Relaxed structures from a DFT study of an ordered alloy with Sn on 1 of 2 Ge sites in Ge (Fd-3m); neutral GeSn cell of symmetry F-43m, in tension along [111]

They can include metastable forms, forms that only their symmetry keeps from distorting, and reference structures, such as a clean host or a free molecule. Many lattices were held, and may come from another functional.

The crystal with its guest (GeSn), relaxed in r2SCAN with its tensile strain held at 1% and its other strains free:
{"group": "R3m", "cell": {"a": 4.329, "c": 10.729}, "sites": [["Ge", "3a", 0, 0, 0.2495], ["Sn", "3a", 0, 0, 0.0005]]}

The crystal with its guest (GeSn), relaxed in r2SCAN with its tensile strain held at 2.5% and its other strains free:
{"group": "R3m", "cell": {"a": 4.319, "c": 10.888}, "sites": [["Ge", "3a", 0, 0, 0.7513], ["Sn", "3a", 0, 0, 0.9987]]}

The crystal with its guest (GeSn), relaxed in r2SCAN with its tensile strain held at 5% and its other strains free:
{"group": "R3m", "cell": {"a": 4.304, "c": 11.154}, "sites": [["Ge", "3a", 0, 0, 0.2477], ["Sn", "3a", 0, 0, 0.0023]]}

The crystal with its guest (GeSn), relaxed in r2SCAN with its tensile strain held at 7.5% and its other strains free:
{"group": "R3m", "cell": {"a": 4.293, "c": 11.42}, "sites": [["Ge", "3a", 0, 0, 0.247], ["Sn", "3a", 0, 0, 0.003]]}

The crystal with its guest (GeSn), relaxed in r2SCAN with its tensile strain held at 10% and its other strains free:
{"group": "R3m", "cell": {"a": 4.282, "c": 11.685}, "sites": [["Ge", "3a", 0, 0, 0.2464], ["Sn", "3a", 0, 0, 0.0036]]}

The crystal with its guest (GeSn), relaxed in r2SCAN with its tensile strain held at 12.5% and its other strains free:
{"group": "R3m", "cell": {"a": 4.272, "c": 11.951}, "sites": [["Ge", "3a", 0, 0, 0.7538], ["Sn", "3a", 0, 0, 0.9962]]}

The crystal with its guest (GeSn), relaxed in r2SCAN with its tensile strain held at 15% and its other strains free:
{"group": "R3m", "cell": {"a": 4.264, "c": 12.216}, "sites": [["Ge", "3a", 0, 0, 0.2463], ["Sn", "3a", 0, 0, 0.0037]]}

The crystal with its guest (GeSn), relaxed in r2SCAN with its tensile strain held at 20% and its other strains free:
{"group": "R3m", "cell": {"a": 4.239, "c": 12.747}, "sites": [["Ge", "3a", 0, 0, 0.7532], ["Sn", "3a", 0, 0, 0.9968]]}

The crystal with its guest (GeSn), relaxed in r2SCAN with its tensile strain held at 22.5% and its other strains free:
{"group": "R3m", "cell": {"a": 4.227, "c": 13.013}, "sites": [["Ge", "3a", 0, 0, 0.2473], ["Sn", "3a", 0, 0, 0.0027]]}

The crystal with its guest (GeSn), relaxed in r2SCAN with its tensile strain held at 17.5% and its other strains free:
{"group": "R3m", "cell": {"a": 4.252, "c": 12.482}, "sites": [["Ge", "3a", 0, 0, 0.2464], ["Sn", "3a", 0, 0, 0.0036]]}

The crystal with its guest (GeSn), relaxed in PBEsol with its tensile strain held at 1% and its other strains free:
{"group": "R3m", "cell": {"a": 4.315, "c": 10.697}, "sites": [["Ge", "3a", 0, 0, 0.7507], ["Sn", "3a", 0, 0, 0.9993]]}

The crystal with its guest (GeSn), relaxed in PBEsol with its tensile strain held at 2.5% and its other strains free:
{"group": "R3m", "cell": {"a": 4.303, "c": 10.856}, "sites": [["Ge", "3a", 0, 0, 0.7515], ["Sn", "3a", 0, 0, 0.9985]]}

The crystal with its guest (GeSn), relaxed in PBEsol with its tensile strain held at 5% and its other strains free:
{"group": "R3m", "cell": {"a": 4.287, "c": 11.121}, "sites": [["Ge", "3a", 0, 0, 0.7526], ["Sn", "3a", 0, 0, 0.9974]]}

The crystal with its guest (GeSn), relaxed in PBEsol with its tensile strain held at 7.5% and its other strains free:
{"group": "R3m", "cell": {"a": 4.273, "c": 11.386}, "sites": [["Ge", "3a", 0, 0, 0.2466], ["Sn", "3a", 0, 0, 0.0034]]}

The crystal with its guest (GeSn), relaxed in PBEsol with its tensile strain held at 10% and its other strains free:
{"group": "R3m", "cell": {"a": 4.261, "c": 11.65}, "sites": [["Ge", "3a", 0, 0, 0.754], ["Sn", "3a", 0, 0, 0.996]]}

The crystal with its guest (GeSn), relaxed in PBEsol with its tensile strain held at 12.5% and its other strains free:
{"group": "R3m", "cell": {"a": 4.249, "c": 11.915}, "sites": [["Ge", "3a", 0, 0, 0.2456], ["Sn", "3a", 0, 0, 0.0044]]}

The crystal with its guest (GeSn), relaxed in PBEsol with its tensile strain held at 15% and its other strains free:
{"group": "R3m", "cell": {"a": 4.234, "c": 12.18}, "sites": [["Ge", "3a", 0, 0, 0.7549], ["Sn", "3a", 0, 0, 0.9951]]}

The crystal with its guest (GeSn), relaxed in PBEsol with its tensile strain held at 17.5% and its other strains free:
{"group": "R3m", "cell": {"a": 4.211, "c": 12.445}, "sites": [["Ge", "3a", 0, 0, 0.7553], ["Sn", "3a", 0, 0, 0.9947]]}

The crystal with its guest (GeSn), relaxed in PBEsol with its tensile strain held at 22.5% and its other strains free:
{"group": "R3m", "cell": {"a": 4.168, "c": 12.974}, "sites": [["Ge", "3a", 0, 0, 0.7554], ["Sn", "3a", 0, 0, 0.9946]]}

The crystal with its guest (GeSn), relaxed in PBEsol with its tensile strain held at 25% and its other strains free:
{"group": "R3m", "cell": {"a": 4.15, "c": 13.239}, "sites": [["Ge", "3a", 0, 0, 0.2448], ["Sn", "3a", 0, 0, 0.0052]]}

The crystal with its guest (GeSn), relaxed in PBEsol with its tensile strain held at 20% and its other strains free:
{"group": "R3m", "cell": {"a": 4.19, "c": 12.71}, "sites": [["Ge", "3a", 0, 0, 0.2446], ["Sn", "3a", 0, 0, 0.0054]]}

The crystal with its guest (GeSn), relaxed in RPBE with its tensile strain held at 1% and its other strains free:
{"group": "R3m", "cell": {"a": 4.433, "c": 10.989}, "sites": [["Ge", "3a", 0, 0, 0.2494], ["Sn", "3a", 0, 0, 0.0006]]}

The crystal with its guest (GeSn), relaxed in RPBE with its tensile strain held at 2.5% and its other strains free:
{"group": "R3m", "cell": {"a": 4.423, "c": 11.153}, "sites": [["Ge", "3a", 0, 0, 0.7514], ["Sn", "3a", 0, 0, 0.9986]]}

The crystal with its guest (GeSn), relaxed in RPBE with its tensile strain held at 5% and its other strains free:
{"group": "R3m", "cell": {"a": 4.41, "c": 11.425}, "sites": [["Ge", "3a", 0, 0, 0.2478], ["Sn", "3a", 0, 0, 0.0022]]}

The crystal with its guest (GeSn), relaxed in RPBE with its tensile strain held at 7.5% and its other strains free:
{"group": "R3m", "cell": {"a": 4.399, "c": 11.697}, "sites": [["Ge", "3a", 0, 0, 0.7529], ["Sn", "3a", 0, 0, 0.9971]]}

The crystal with its guest (GeSn), relaxed in RPBE with its tensile strain held at 10% and its other strains free:
{"group": "R3m", "cell": {"a": 4.39, "c": 11.969}, "sites": [["Ge", "3a", 0, 0, 0.2467], ["Sn", "3a", 0, 0, 0.0033]]}

The crystal with its guest (GeSn), relaxed in RPBE with its tensile strain held at 12.5% and its other strains free:
{"group": "R3m", "cell": {"a": 4.38, "c": 12.241}, "sites": [["Ge", "3a", 0, 0, 0.7537], ["Sn", "3a", 0, 0, 0.9963]]}

The crystal with its guest (GeSn), relaxed in RPBE with its tensile strain held at 15% and its other strains free:
{"group": "R3m", "cell": {"a": 4.369, "c": 12.513}, "sites": [["Ge", "3a", 0, 0, 0.7537], ["Sn", "3a", 0, 0, 0.9963]]}

The crystal with its guest (GeSn), relaxed in RPBE with its tensile strain held at 20% and its other strains free:
{"group": "R3m", "cell": {"a": 4.341, "c": 13.057}, "sites": [["Ge", "3a", 0, 0, 0.7531], ["Sn", "3a", 0, 0, 0.9969]]}

The crystal with its guest (GeSn), relaxed in RPBE with its tensile strain held at 22.5% and its other strains free:
{"group": "R3m", "cell": {"a": 4.365, "c": 13.329}, "sites": [["Ge", "3a", 0, 0, 0.2508], ["Sn", "3a", 0, 0, 0.9992]]}

The crystal with its guest (GeSn), relaxed in RPBE with its tensile strain held at 17.5% and its other strains free:
{"group": "R3m", "cell": {"a": 4.355, "c": 12.785}, "sites": [["Ge", "3a", 0, 0, 0.7534], ["Sn", "3a", 0, 0, 0.9966]]}
